Relaxed structures from a DFT study of Mo(N(CH3)2) adsorbed on Si-terminated Mo5Si3(110)

They can include metastable forms and reference structures, such as a clean host or a free molecule. Learned potentials proposed many of the starting structures, and made any amorphous part.

A slab (C2H6Mo31NSi24), relaxed in rev-vdW-DF2 with the first 21 atoms held:
64
Lattice="10.0396 0 0 -0.743 10.012 0 0 0 25" pbc="T T F"
Si 9.141 0.834 6
Si 7.344 2.503 6
Si 5.547 4.172 6
Si 3.75 5.84 6
Si 1.953 7.509 6
Si 0.156 9.178 6
Mo 6.842 0.161 7.01
Mo 1.4 1.508 7.01
Mo 3.248 3.498 7.01
Mo 7.846 4.845 7.01
Mo -0.346 6.835 7.01
Mo 4.251 8.183 7.01
Si 4.121 0.834 7.129
Si 0.527 4.172 7.129
Si 6.973 7.509 7.129
Mo 8.93 2.409 8.058
Mo 5.758 2.597 8.058
Mo 5.335 5.746 8.058
Mo 2.164 5.935 8.058
Mo 1.741 9.083 8.058
Mo 8.61 9.272 8.058
Mo 4.992 0.007 9.436
Si 0.781 0.842 9.368
Si 7.468 0.829 9.387
Mo 3.239 1.647 9.434
Mo 1.403 3.352 9.434
Si 3.864 4.161 9.376
Si 7.213 4.164 9.377
Mo -0.362 4.979 9.436
Mo 7.856 6.682 9.438
Si 0.274 7.508 9.387
Si 3.619 7.501 9.377
Mo 6.082 8.329 9.438
Mo 8.931 2.434 10.749
Mo 5.744 2.558 10.72
Mo 5.319 5.728 10.722
Mo 2.126 5.918 10.72
Mo 1.767 9.086 10.749
Mo 8.615 9.278 10.672
Mo 1.408 1.517 11.723
Mo 3.247 3.497 11.739
Mo 7.864 4.839 11.738
Mo 4.244 8.2 11.738
Mo 6.813 0.124 11.757
Mo -0.38 6.804 11.757
Si 6.924 7.458 11.784
Si 4.111 0.836 11.856
Si 0.529 4.162 11.856
Si 9.169 0.86 12.816
Si 7.307 2.488 12.767
Si 5.539 4.16 12.759
Si 3.739 5.832 12.759
Si 1.94 7.47 12.767
Si 0.18 9.208 12.815
Mo 7.981 8.592 13.604
H 6.16 6.627 14.934
N 7.559 8.125 15.429
C 6.611 7.096 15.822
H 8.903 9.565 16.183
H 7.113 6.308 16.413
H 5.798 7.528 16.435
C 8.199 8.803 16.547
H 8.76 8.082 17.171
H 7.445 9.301 17.184

A slab (C2H6Mo31NSi24), relaxed in rev-vdW-DF2 with the first 21 atoms held:
64
Lattice="10.0396 0 0 -0.743 10.012 0 0 0 25" pbc="T T F"
Si 9.141 0.834 6
Si 7.344 2.503 6
Si 5.547 4.172 6
Si 3.75 5.84 6
Si 1.953 7.509 6
Si 0.156 9.178 6
Mo 6.842 0.161 7.01
Mo 1.4 1.508 7.01
Mo 3.248 3.498 7.01
Mo 7.846 4.845 7.01
Mo -0.346 6.835 7.01
Mo 4.251 8.183 7.01
Si 4.121 0.834 7.129
Si 0.527 4.172 7.129
Si 6.973 7.509 7.129
Mo 8.93 2.409 8.058
Mo 5.758 2.597 8.058
Mo 5.335 5.746 8.058
Mo 2.164 5.935 8.058
Mo 1.741 9.083 8.058
Mo 8.61 9.272 8.058
Mo 5.011 0.027 9.436
Si 0.785 0.845 9.376
Si 7.475 0.842 9.377
Mo 3.245 1.654 9.434
Mo 1.41 3.359 9.434
Si 3.867 4.164 9.368
Si 7.22 4.177 9.387
Mo -0.344 4.999 9.436
Mo 7.863 6.689 9.438
Si 0.287 7.517 9.377
Si 3.631 7.51 9.387
Mo 6.089 8.336 9.438
Mo 8.944 2.448 10.72
Mo 5.758 2.571 10.749
Mo 5.33 5.739 10.672
Mo 2.138 5.932 10.749
Mo 1.779 9.101 10.719
Mo 8.627 9.29 10.722
Mo 6.824 0.167 11.738
Mo 1.402 1.509 11.739
Mo 3.24 3.489 11.723
Mo -0.339 6.818 11.738
Mo 7.875 4.881 11.758
Si 7.02 7.561 11.783
Mo 4.286 8.214 11.757
Si 4.119 0.844 11.856
Si 0.538 4.17 11.856
Si 9.149 0.846 12.759
Si 7.381 2.518 12.767
Si 5.519 4.145 12.816
Si 3.726 5.81 12.815
Si 1.965 7.547 12.767
Si 0.167 9.186 12.76
Mo 5.966 6.426 13.603
H 7.788 8.39 14.914
N 6.395 6.894 15.426
C 7.346 7.925 15.807
H 5.059 5.455 16.196
H 8.162 7.495 16.416
H 6.847 8.714 16.4
C 5.766 6.22 16.552
H 6.525 5.725 17.184
H 5.209 6.942 17.177

A slab (C2H6Mo31NSi24), relaxed in rev-vdW-DF2 with the first 21 atoms held:
64
Lattice="10.0396 0 0 -0.743 10.012 0 0 0 25" pbc="T T F"
Si 9.141 0.834 6
Si 7.344 2.503 6
Si 5.547 4.172 6
Si 3.75 5.84 6
Si 1.953 7.509 6
Si 0.156 9.178 6
Mo 6.842 0.161 7.01
Mo 1.4 1.508 7.01
Mo 3.248 3.498 7.01
Mo 7.846 4.845 7.01
Mo -0.346 6.835 7.01
Mo 4.251 8.183 7.01
Si 4.121 0.834 7.129
Si 0.527 4.172 7.129
Si 6.973 7.509 7.129
Mo 8.93 2.409 8.058
Mo 5.758 2.597 8.058
Mo 5.335 5.746 8.058
Mo 2.164 5.935 8.058
Mo 1.741 9.083 8.058
Mo 8.61 9.272 8.058
Mo 4.992 0.007 9.437
Si 0.781 0.842 9.368
Si 7.468 0.829 9.387
Mo 3.239 1.647 9.434
Mo 1.403 3.352 9.434
Si 3.863 4.161 9.376
Si 7.213 4.164 9.377
Mo -0.362 4.979 9.437
Mo 7.856 6.682 9.438
Si 0.274 7.509 9.387
Si 3.619 7.501 9.377
Mo 6.082 8.329 9.438
Mo 8.931 2.435 10.749
Mo 5.744 2.558 10.72
Mo 5.318 5.727 10.721
Mo 2.126 5.918 10.72
Mo 1.767 9.086 10.749
Mo 8.616 9.279 10.672
Mo 1.408 1.516 11.723
Mo 3.247 3.497 11.739
Mo 7.864 4.839 11.738
Mo 4.244 8.201 11.738
Mo 6.814 0.124 11.758
Mo -0.38 6.803 11.757
Si 6.924 7.457 11.783
Si 4.111 0.836 11.857
Si 0.53 4.161 11.857
Si 9.169 0.861 12.816
Si 7.307 2.488 12.767
Si 5.539 4.16 12.759
Si 3.738 5.832 12.759
Si 1.94 7.471 12.767
Si 0.18 9.207 12.816
Mo 7.978 8.593 13.602
H 6.134 6.642 14.921
N 7.543 8.126 15.424
C 6.584 7.104 15.811
H 8.894 9.555 16.187
H 7.077 6.311 16.403
H 5.773 7.543 16.422
C 8.185 8.795 16.547
H 8.74 8.068 17.167
H 7.433 9.295 17.184

A slab (C2H6Mo31NSi24), relaxed in rev-vdW-DF2 with the first 21 atoms held:
64
Lattice="10.0396 0 0 -0.743 10.012 0 0 0 25" pbc="T T F"
Si 9.141 0.834 6
Si 7.344 2.503 6
Si 5.547 4.172 6
Si 3.75 5.84 6
Si 1.953 7.509 6
Si 0.156 9.178 6
Mo 6.842 0.161 7.01
Mo 1.4 1.508 7.01
Mo 3.248 3.498 7.01
Mo 7.846 4.845 7.01
Mo -0.346 6.835 7.01
Mo 4.251 8.183 7.01
Si 4.121 0.834 7.129
Si 0.527 4.172 7.129
Si 6.973 7.509 7.129
Mo 8.93 2.409 8.058
Mo 5.758 2.597 8.058
Mo 5.335 5.746 8.058
Mo 2.164 5.935 8.058
Mo 1.741 9.083 8.058
Mo 8.61 9.272 8.058
Mo 4.997 0.014 9.434
Si 0.767 0.827 9.377
Si 7.457 0.823 9.376
Mo 3.232 1.642 9.437
Mo 1.411 3.344 9.438
Si 3.869 4.171 9.387
Si 7.213 4.164 9.377
Mo -0.363 4.991 9.438
Mo 7.843 6.682 9.436
Si 0.279 7.503 9.387
Si 3.633 7.516 9.368
Mo 6.09 8.322 9.434
Mo 8.913 2.39 10.721
Mo 5.72 2.58 10.72
Mo 5.361 5.749 10.75
Mo 2.17 5.941 10.672
Mo 1.742 9.11 10.748
Mo 8.595 9.233 10.719
Mo 6.841 0.159 11.739
Mo 1.419 1.501 11.738
Mo 7.838 4.864 11.738
Mo 4.26 8.191 11.723
Mo 3.215 3.466 11.757
Si 0.48 4.119 11.783
Mo -0.374 6.799 11.758
Si 4.124 0.824 11.857
Si 6.963 7.511 11.856
Si 9.133 0.823 12.759
Si 7.333 2.494 12.759
Si 5.534 4.134 12.767
Si 3.772 5.869 12.817
Si 1.982 7.538 12.814
Si 0.118 9.162 12.767
Mo 1.526 5.263 13.603
H 9.734 3.304 14.927
N 1.071 4.82 15.426
C 0.113 3.798 15.815
H 2.389 6.282 16.183
H 0.598 3.029 16.445
H 9.319 4.244 16.39
C 1.677 5.526 16.546
H 0.904 6.037 17.148
H 2.221 4.822 17.202

A slab (C2H6Mo31NSi24), relaxed in rev-vdW-DF2 with the first 21 atoms held:
64
Lattice="10.0396 0 0 -0.743 10.012 0 0 0 25" pbc="T T F"
Si 9.141 0.834 6
Si 7.344 2.503 6
Si 5.547 4.172 6
Si 3.75 5.84 6
Si 1.953 7.509 6
Si 0.156 9.178 6
Mo 6.842 0.161 7.01
Mo 1.4 1.508 7.01
Mo 3.248 3.498 7.01
Mo 7.846 4.845 7.01
Mo -0.346 6.835 7.01
Mo 4.251 8.183 7.01
Si 4.121 0.834 7.129
Si 0.527 4.172 7.129
Si 6.973 7.509 7.129
Mo 8.93 2.409 8.058
Mo 5.758 2.597 8.058
Mo 5.335 5.746 8.058
Mo 2.164 5.935 8.058
Mo 1.741 9.083 8.058
Mo 8.61 9.272 8.058
Mo 5.005 0.007 9.438
Si 0.768 0.826 9.377
Si 7.462 0.834 9.387
Mo 3.231 1.654 9.438
Mo 1.398 3.345 9.436
Si 3.873 4.166 9.387
Si 7.227 4.179 9.368
Mo -0.356 4.984 9.434
Mo 7.848 6.689 9.434
Si 0.269 7.498 9.375
Si 3.619 7.501 9.377
Mo 6.083 8.316 9.436
Mo 8.955 2.411 10.749
Mo 5.764 2.603 10.673
Mo 5.336 5.772 10.749
Mo 2.15 5.895 10.719
Mo 1.724 9.065 10.722
Mo 8.571 9.255 10.719
Mo 1.392 1.526 11.738
Mo 7.854 4.854 11.723
Mo -0.348 6.834 11.739
Mo 4.27 8.177 11.738
Mo 6.808 0.129 11.758
Si 4.072 0.783 11.783
Mo 3.219 3.462 11.758
Si 0.517 4.173 11.856
Si 6.975 7.499 11.856
Si 9.128 0.796 12.767
Si 7.369 2.534 12.815
Si 5.574 4.198 12.816
Si 3.712 5.825 12.767
Si 1.944 7.497 12.759
Si 0.144 9.169 12.759
Mo 5.13 1.916 13.602
H 2.576 9.951 14.921
N 4.707 1.443 15.425
C 3.762 0.408 15.812
H 6.036 2.892 16.188
H 2.946 0.835 16.424
H 3.524 9.633 16.402
C 5.339 2.121 16.547
H 5.905 1.402 17.167
H 4.579 2.608 17.186
